Relaxed structures: R-3m SmSI(0001) on F-43m BAs(111)B

7 cells of SmSI(0001) on 12 of BAs(111)B, with [41-50] along [1-21]; the film is strained by −2.9% and −2.9% in the plane and +3.1% along its normal. The learned potential PET-MAD placed the film on the substrate, for up to three pairs of terminations. DFT then relaxed up to 6 Å on each side of the interface, with the rest of the substrate held and the rest of the film rigid, and the same atoms of each slab alone.

The interface (96 As, 96 B, 28 I, 28 S and 28 Sm atoms), relaxed in r2SCAN+rVV10:
276
Lattice="0 11.7097 0 -10.1409 -5.8548 0 0 0 57.6" pbc="T T F"
As -5.043 -2.898 6.718
As -8.424 2.957 6.718
As -1.663 2.957 6.718
B -6.549 -3.782 8.206
B -9.93 2.073 8.206
B -6.967 2.083 8.218
B -3.169 2.073 8.206
B -0.207 2.083 8.218
B -3.587 7.938 8.218
B -5.053 -1.204 8.27
B -8.433 4.651 8.27
B -1.673 4.651 8.27
B -8.432 -0.959 8.501
B -1.672 -0.959 8.501
B -5.052 4.896 8.501
As -10.099 -5.822 8.73
As -8.44 -2.928 8.731
As -6.718 0.033 8.73
As -3.383 0.029 8.73
As -5.059 2.927 8.731
As -6.764 5.884 8.73
As -3.338 5.888 8.73
As -0.003 5.883 8.73
As -1.679 8.782 8.731
As -5.09 -2.916 9.364
As -8.47 2.939 9.364
As -1.709 2.939 9.364
B -10.138 -5.841 10.935
B -6.758 0.014 10.935
B -3.381 0.015 10.934
B -6.762 5.87 10.934
B -3.377 5.869 10.935
B -0.001 5.87 10.934
B -8.453 -2.939 10.952
B -5.073 2.916 10.952
B -1.692 8.77 10.952
B -8.448 2.915 11.283
B -1.687 2.915 11.283
B -5.067 8.77 11.283
As -10.119 -1.923 11.71
As -6.786 -1.936 11.705
As -3.358 -1.923 11.71
As -8.451 0.942 11.713
As -1.691 0.942 11.713
As -5.068 0.97 11.652
As -6.738 3.932 11.71
As -3.405 3.919 11.705
As -8.448 6.825 11.652
As -5.071 6.797 11.713
As -1.688 6.825 11.652
As -0.025 9.773 11.705
B -8.451 -4.879 13.768
B -6.761 -1.952 13.768
B -3.38 -1.952 13.768
B -8.451 0.976 13.768
B -5.07 0.976 13.768
B -1.69 0.976 13.768
B -6.761 3.903 13.768
B -3.38 3.903 13.768
B 0 3.903 13.768
B -5.07 6.831 13.768
B -1.69 6.831 13.768
B 0 9.758 13.768
As -6.761 -3.903 14.458
As -8.451 -0.976 14.458
As -5.07 -0.976 14.458
As -1.69 -0.976 14.458
As -6.761 1.952 14.458
As -3.38 1.952 14.458
As 0 1.952 14.458
As -8.451 4.879 14.458
As -5.07 4.879 14.458
As -1.69 4.879 14.458
As -3.38 7.807 14.458
As 0 7.807 14.458
B -6.761 -3.903 16.528
B -8.451 -0.976 16.528
B -5.07 -0.976 16.528
B -1.69 -0.976 16.528
B -6.761 1.952 16.528
B -3.38 1.952 16.528
B 0 1.952 16.528
B -8.451 4.879 16.528
B -5.07 4.879 16.528
B -1.69 4.879 16.528
B -3.38 7.807 16.528
B 0 7.806 16.528
As -8.451 -2.927 17.218
As -5.07 -2.927 17.218
As -6.761 0 17.218
As -3.38 0 17.218
As 0 0 17.218
As -8.451 2.927 17.218
As -5.07 2.927 17.218
As -1.69 2.927 17.218
As -6.761 5.855 17.218
As -3.38 5.855 17.218
As 0 5.855 17.218
As -1.69 8.782 17.218
B -8.451 -2.927 19.288
B -5.07 -2.927 19.288
B -6.761 0 19.288
B -3.38 0 19.288
B 0 0 19.288
B -8.451 2.927 19.288
B -5.07 2.927 19.288
B -1.69 2.927 19.288
B -6.761 5.855 19.288
B -3.38 5.855 19.288
B 0 5.855 19.288
B -1.69 8.782 19.288
As -8.451 -4.879 19.978
As -6.761 -1.952 19.978
As -3.38 -1.952 19.978
As -8.451 0.976 19.978
As -5.07 0.976 19.978
As -1.69 0.976 19.978
As -6.761 3.903 19.978
As -3.38 3.903 19.978
As 0 3.903 19.978
As -5.07 6.831 19.978
As -1.69 6.831 19.978
As 0 9.758 19.978
B -8.451 -4.879 22.048
B -6.761 -1.952 22.048
B -3.38 -1.952 22.048
B -8.451 0.976 22.048
B -5.07 0.976 22.048
B -1.69 0.976 22.048
B -6.761 3.903 22.048
B -3.38 3.903 22.048
B 0 3.903 22.048
B -5.07 6.831 22.048
B -1.69 6.831 22.048
B 0 9.758 22.048
As -6.761 -3.903 22.738
As -8.451 -0.976 22.738
As -5.07 -0.976 22.738
As -1.69 -0.976 22.738
As -6.761 1.952 22.738
As -3.38 1.952 22.738
As 0 1.952 22.738
As -8.451 4.879 22.738
As -5.07 4.879 22.738
As -1.69 4.879 22.738
As -3.38 7.807 22.738
As 0 7.806 22.738
B -10.136 1.953 24.687
B -3.379 1.952 24.686
B -6.756 7.806 24.684
B -10.139 -3.912 24.857
B -8.436 -0.966 24.861
B -5.077 -0.965 24.864
B -1.678 -0.968 24.856
B -6.755 1.94 24.864
B -8.461 4.884 24.857
B -5.052 4.885 24.86
B -1.696 4.889 24.861
B -3.373 7.793 24.861
As -8.399 -2.953 25.488
As -10.136 0.058 25.5
As -3.375 0.057 25.501
As -8.494 2.9 25.499
As -5.019 2.902 25.501
As -1.737 2.903 25.492
As -6.758 5.906 25.483
As -5.111 8.755 25.49
As -1.638 8.757 25.495
As -6.759 0.002 25.597
As -0.001 0.003 25.574
As -3.375 5.856 25.594
B -7.638 -3.394 27.359
B -10.13 0.932 27.381
B -3.369 0.934 27.38
B -9.244 2.472 27.384
B -4.262 2.469 27.381
B -2.487 2.479 27.373
B -6.759 6.773 27.356
B -5.864 8.303 27.367
B -0.88 8.323 27.373
B -0.016 0.015 27.63
B -6.762 0.004 27.67
B -3.378 5.871 27.664
As -8.469 6.803 28.633
As -0.003 9.809 28.647
As -6.75 -1.94 28.662
As -8.421 0.968 28.677
As -5.082 0.966 28.679
As -1.644 0.985 28.652
As -3.364 3.938 28.674
As -5.057 6.797 28.665
As -1.706 6.826 28.677
I -6.878 -0.473 32.341
I -2.541 0.327 32.349
I -5.447 3.702 32.305
I -1.073 4.525 32.3
I -3.968 7.896 32.327
I -8.329 -4.664 32.373
I -9.771 2.851 32.358
Sm -8.811 -2.16 34.388
Sm -4.462 -1.319 34.392
Sm -7.364 2.024 34.387
Sm -3.017 2.859 34.362
Sm -5.91 6.206 34.38
Sm -1.563 7.041 34.377
Sm -0.119 11.221 34.4
S -6.394 -2.996 35.234
S -9.295 0.348 35.237
S -4.944 1.195 35.233
S -0.61 2.028 35.233
S -7.838 4.535 35.239
S -3.495 5.364 35.222
S -2.05 9.543 35.242
S -8.81 -2.159 37.282
S -4.463 -1.322 37.282
S -7.361 2.023 37.282
S -3.015 2.86 37.282
S -5.912 6.205 37.282
S -1.566 7.042 37.282
S -0.117 11.224 37.282
Sm -6.396 -2.995 38.123
Sm -9.293 0.351 38.123
Sm -4.947 1.187 38.123
Sm -0.601 2.023 38.123
Sm -7.844 4.533 38.123
Sm -3.498 5.369 38.123
Sm -2.049 9.551 38.123
I -8.326 -4.669 40.17
I -6.878 -0.487 40.17
I -2.532 0.349 40.17
I -9.775 2.859 40.17
I -5.429 3.695 40.17
I -1.083 4.532 40.17
I -3.98 7.877 40.17
I -8.81 -2.159 43.55
I -4.464 -1.323 43.55
I -7.361 2.023 43.55
I -3.015 2.859 43.55
I -5.913 6.205 43.55
I -1.567 7.041 43.55
I -0.118 11.223 43.55
Sm -6.395 -2.995 45.598
Sm -9.293 0.351 45.598
Sm -4.947 1.187 45.598
Sm -0.601 2.024 45.598
Sm -7.844 4.533 45.598
Sm -3.498 5.369 45.598
Sm -2.049 9.551 45.598
S -8.327 -4.668 46.439
S -6.878 -0.486 46.439
S -2.532 0.351 46.439
S -9.776 2.86 46.439
S -5.43 3.696 46.439
S -1.084 4.533 46.439
S -3.981 7.878 46.439
S -6.402 -2.997 48.434
S -9.299 0.349 48.434
S -4.953 1.185 48.434
S -0.607 2.021 48.434
S -7.851 4.531 48.434
S -3.504 5.367 48.434
S -2.056 9.549 48.434
Sm -8.334 -4.669 49.224
Sm -6.886 -0.487 49.224
Sm -2.539 0.35 49.224
Sm -9.783 2.859 49.224
Sm -5.437 3.695 49.224
Sm -1.091 4.532 49.224
Sm -3.988 7.877 49.224
I -8.818 -2.16 51.217
I -4.472 -1.324 51.217
I -7.37 2.022 51.217
I -3.024 2.858 51.217
I -5.921 6.204 51.217
I -1.575 7.04 51.217
I -0.126 11.222 51.217

The strained slab of R-3m SmSI(0001) alone (28 I, 28 S and 28 Sm atoms), relaxed in r2SCAN+rVV10:
84
Lattice="0 11.7097 0 -10.1409 -5.8548 0 0 0 32" pbc="T T F"
I -6.778 -1.745 6.478
I -2.432 -0.909 6.478
I -9.675 1.6 6.478
I -5.33 2.437 6.478
I -0.983 3.273 6.478
I -8.227 5.782 6.478
I -3.881 6.619 6.478
Sm -8.71 -3.419 8.528
Sm -7.261 0.763 8.528
Sm -2.915 1.6 8.528
Sm -5.812 4.945 8.528
Sm -1.466 5.782 8.528
Sm -4.364 9.128 8.528
Sm -0.018 9.964 8.528
S -9.193 -0.909 9.379
S -4.846 -0.073 9.379
S -0.5 0.763 9.379
S -7.744 3.273 9.379
S -3.398 4.109 9.379
S -6.295 7.455 9.379
S -1.949 8.291 9.379
S -8.709 -3.419 11.428
S -7.26 0.763 11.428
S -2.914 1.599 11.428
S -5.812 4.945 11.428
S -1.466 5.781 11.428
S -4.363 9.127 11.428
S -0.017 9.963 11.428
Sm -9.192 -0.91 12.269
Sm -4.846 -0.074 12.269
Sm -0.5 0.763 12.269
Sm -7.744 3.272 12.269
Sm -3.397 4.108 12.269
Sm -6.295 7.454 12.269
Sm -1.949 8.29 12.269
I -6.777 -1.748 14.317
I -2.431 -0.911 14.317
I -9.675 1.598 14.317
I -5.329 2.434 14.317
I -0.982 3.271 14.317
I -8.226 5.78 14.317
I -3.88 6.616 14.317
I -8.71 -3.42 17.697
I -7.261 0.762 17.697
I -2.915 1.599 17.697
I -5.812 4.944 17.697
I -1.466 5.78 17.697
I -4.363 9.126 17.697
I -0.017 9.963 17.697
Sm -9.192 -0.91 19.744
Sm -4.846 -0.074 19.744
Sm -0.5 0.763 19.744
Sm -7.743 3.272 19.744
Sm -3.397 4.108 19.744
Sm -6.295 7.454 19.744
Sm -1.949 8.29 19.744
S -6.778 -1.747 20.585
S -2.432 -0.91 20.585
S -9.675 1.599 20.585
S -5.329 2.436 20.585
S -0.983 3.272 20.585
S -8.226 5.781 20.585
S -3.88 6.618 20.585
S -9.199 -0.912 22.581
S -4.853 -0.076 22.581
S -0.506 0.761 22.581
S -7.75 3.27 22.581
S -3.404 4.106 22.581
S -6.301 7.452 22.581
S -1.955 8.288 22.581
Sm -6.785 -1.747 23.37
Sm -2.439 -0.911 23.37
Sm -9.682 1.598 23.37
Sm -5.336 2.435 23.37
Sm -0.99 3.271 23.37
Sm -8.234 5.78 23.37
Sm -3.888 6.617 23.37
I -8.718 -3.421 25.364
I -7.269 0.761 25.364
I -2.923 1.597 25.364
I -5.82 4.943 25.364
I -1.474 5.779 25.364
I -4.372 9.125 25.364
I -0.026 9.961 25.364

The interface (96 As, 96 B, 28 I, 28 S and 28 Sm atoms), relaxed in r2SCAN+rVV10:
276
Lattice="0 11.7097 0 -10.1409 -5.8548 0 0 0 56" pbc="T T F"
B -8.447 -4.798 6.979
B -10.07 -1.989 6.978
B -6.825 -1.984 6.981
B -5.067 1.057 6.979
B -6.69 3.866 6.978
B -3.445 3.871 6.981
B -1.687 6.912 6.979
B -3.31 9.72 6.978
B -0.064 9.726 6.981
As -8.448 -0.839 7.12
As -1.688 -0.839 7.12
As -10.026 1.893 7.119
As -6.873 1.886 7.122
As -3.265 1.893 7.119
As -0.113 1.885 7.122
As -5.068 5.016 7.12
As -6.646 7.748 7.119
As -3.493 7.74 7.122
As -5.067 -0.972 7.181
As -8.447 4.883 7.181
As -1.687 4.883 7.181
B -8.447 -0.965 9.268
B -5.067 -0.973 9.326
B -1.687 -0.965 9.268
B -10.131 1.949 9.27
B -6.765 1.949 9.269
B -3.371 1.949 9.27
B -0.004 1.949 9.269
B -8.447 4.881 9.326
B -5.067 4.89 9.268
B -1.687 4.881 9.326
B -6.751 7.804 9.27
B -3.385 7.804 9.269
As -8.448 -2.924 9.961
As -10.134 0.005 9.975
As -6.761 0.005 9.975
As -3.373 0.005 9.975
As -0.001 0.005 9.975
As -8.448 2.926 9.975
As -5.068 2.931 9.961
As -1.688 2.926 9.975
As -6.753 5.86 9.975
As -3.381 5.86 9.975
As -5.068 8.781 9.975
As -1.687 8.786 9.961
B -8.451 -2.927 12.032
B -5.07 -2.927 12.032
B -6.761 0 12.032
B -3.38 0 12.032
B 0 0 12.032
B -8.451 2.927 12.032
B -5.07 2.927 12.032
B -1.69 2.927 12.032
B -6.761 5.855 12.032
B -3.38 5.855 12.032
B 0 5.855 12.032
B -1.69 8.782 12.032
As -8.451 -4.879 12.723
As -6.761 -1.952 12.723
As -3.38 -1.952 12.723
As -8.451 0.976 12.723
As -5.07 0.976 12.723
As -1.69 0.976 12.723
As -6.761 3.903 12.723
As -3.38 3.903 12.723
As 0 3.903 12.723
As -5.07 6.831 12.723
As -1.69 6.831 12.723
As 0 9.758 12.723
B -8.451 -4.879 14.793
B -6.761 -1.952 14.793
B -3.38 -1.952 14.793
B -8.451 0.976 14.793
B -5.07 0.976 14.793
B -1.69 0.976 14.793
B -6.761 3.903 14.793
B -3.38 3.903 14.793
B 0 3.903 14.793
B -5.07 6.831 14.793
B -1.69 6.831 14.793
B 0 9.758 14.793
As -6.761 -3.903 15.482
As -8.451 -0.976 15.482
As -5.07 -0.976 15.482
As -1.69 -0.976 15.482
As -6.761 1.952 15.482
As -3.38 1.952 15.482
As 0 1.952 15.482
As -8.451 4.879 15.482
As -5.07 4.879 15.482
As -1.69 4.879 15.482
As -3.38 7.807 15.482
As 0 7.807 15.482
B -6.761 -3.903 17.552
B -8.451 -0.976 17.552
B -5.07 -0.976 17.552
B -1.69 -0.976 17.552
B -6.761 1.952 17.552
B -3.38 1.952 17.552
B 0 1.952 17.552
B -8.451 4.879 17.552
B -5.07 4.879 17.552
B -1.69 4.879 17.552
B -3.38 7.807 17.552
B 0 7.806 17.552
As -8.451 -2.927 18.242
As -5.07 -2.927 18.242
As -6.761 0 18.242
As -3.38 0 18.242
As 0 0 18.242
As -8.451 2.927 18.242
As -5.07 2.927 18.242
As -1.69 2.927 18.242
As -6.761 5.855 18.242
As -3.38 5.855 18.242
As 0 5.855 18.242
As -1.69 8.782 18.242
B -8.451 -2.927 20.312
B -5.07 -2.927 20.312
B -6.761 0 20.312
B -3.38 0 20.312
B 0 0 20.312
B -8.451 2.927 20.312
B -5.07 2.927 20.312
B -1.69 2.927 20.312
B -6.761 5.855 20.312
B -3.38 5.855 20.312
B 0 5.855 20.312
B -1.69 8.782 20.312
As -8.451 -4.879 21.002
As -6.761 -1.952 21.002
As -3.38 -1.952 21.002
As -8.451 0.976 21.002
As -5.07 0.976 21.002
As -1.69 0.976 21.002
As -6.761 3.903 21.002
As -3.38 3.903 21.002
As 0 3.903 21.002
As -5.07 6.831 21.002
As -1.69 6.831 21.002
As 0 9.758 21.002
B -5.067 6.849 23.049
B -3.391 9.746 23.048
B -6.767 -1.949 23.062
B -8.458 0.984 23.084
B -5.067 0.988 23.079
B -1.678 1.006 23.076
B -10.116 3.881 23.06
B -6.784 3.878 23.076
B -3.352 3.895 23.056
B -0.011 3.904 23.082
B -8.459 6.819 23.083
B -1.692 6.833 23.111
As -5.068 4.873 23.604
As -1.679 10.733 23.609
As -8.466 -0.968 23.725
As -5.058 -0.969 23.712
As -6.762 7.792 23.72
As -10.119 -3.892 23.834
As -6.762 1.928 23.832
As -3.375 1.958 23.794
As -8.453 4.87 23.808
As -1.695 4.881 23.808
As -3.402 7.82 23.823
As -0.003 7.81 23.821
B -5.076 4.876 25.546
B -1.684 -0.972 25.552
B -5.05 -0.987 25.747
B -8.505 -0.946 25.746
B -6.741 7.795 25.761
B -10.08 1.932 25.911
B -3.285 2.012 25.894
B -8.454 4.76 25.922
B -1.647 4.836 25.888
B -6.815 1.998 25.981
B -0.069 1.977 25.98
B -3.45 7.848 26
As -8.352 -2.871 26.539
As -6.759 -0.11 26.522
As -3.357 -0.005 26.509
As -5.055 2.969 26.537
As -6.736 5.834 26.522
As -3.396 5.826 26.543
As -5.205 -2.846 26.573
As -1.676 8.804 26.573
As -0.024 11.682 26.57
As -10.137 -0.014 26.723
As -8.466 2.9 26.808
As -1.688 2.958 26.773
B -1.707 -0.983 27.254
B -5.058 4.89 27.256
B -6.821 -1.892 27.792
I -6.801 -1.781 30.186
I -5.352 2.416 30.331
I -8.26 5.78 30.301
I -3.858 6.665 30.346
I -2.456 -0.921 30.412
I -9.694 1.608 30.352
I -0.984 3.254 30.383
Sm -8.784 -3.472 32.391
Sm -7.293 0.84 32.383
Sm -2.951 1.6 32.395
Sm -5.81 4.979 32.355
Sm -1.436 5.752 32.38
Sm -4.313 9.103 32.42
Sm -0.026 9.944 32.379
S -9.144 -0.931 33.208
S -4.902 -0.097 33.205
S -7.737 3.317 33.244
S -3.417 4.121 33.228
S -6.321 7.485 33.2
S -0.543 0.733 33.254
S -1.931 8.261 33.261
S -8.719 -3.421 35.285
S -7.27 0.761 35.285
S -2.924 1.598 35.285
S -5.821 4.943 35.285
S -1.475 5.78 35.285
S -4.373 9.125 35.285
S -0.027 9.962 35.285
Sm -9.202 -0.911 36.126
Sm -4.856 -0.075 36.126
Sm -0.51 0.761 36.126
Sm -7.753 3.271 36.126
Sm -3.407 4.107 36.126
Sm -6.305 7.453 36.126
Sm -1.959 8.289 36.126
I -6.787 -1.749 38.173
I -2.441 -0.912 38.173
I -9.684 1.597 38.173
I -5.338 2.433 38.173
I -0.992 3.27 38.173
I -8.236 5.779 38.173
I -3.89 6.615 38.173
I -8.719 -3.421 41.553
I -7.271 0.761 41.553
I -2.925 1.597 41.553
I -5.822 4.943 41.553
I -1.476 5.779 41.553
I -4.373 9.125 41.553
I -0.027 9.961 41.553
Sm -9.202 -0.911 43.601
Sm -4.856 -0.075 43.601
Sm -0.51 0.762 43.601
Sm -7.753 3.271 43.601
Sm -3.407 4.107 43.601
Sm -6.305 7.453 43.601
Sm -1.958 8.289 43.601
S -6.788 -1.748 44.442
S -2.442 -0.911 44.442
S -9.685 1.598 44.442
S -5.339 2.434 44.442
S -0.993 3.271 44.442
S -8.236 5.78 44.442
S -3.89 6.616 44.442
S -9.209 -0.913 46.437
S -4.862 -0.077 46.437
S -0.516 0.759 46.437
S -7.76 3.269 46.437
S -3.414 4.105 46.437
S -6.311 7.451 46.437
S -1.965 8.287 46.437
Sm -6.795 -1.749 47.227
Sm -2.449 -0.912 47.227
Sm -9.692 1.597 47.227
Sm -5.346 2.433 47.227
Sm -1 3.27 47.227
Sm -8.243 5.779 47.227
Sm -3.897 6.615 47.227
I -8.728 -3.422 49.22
I -7.279 0.76 49.22
I -2.933 1.596 49.22
I -5.83 4.942 49.22
I -1.484 5.778 49.22
I -4.381 9.124 49.22
I -0.035 9.96 49.22
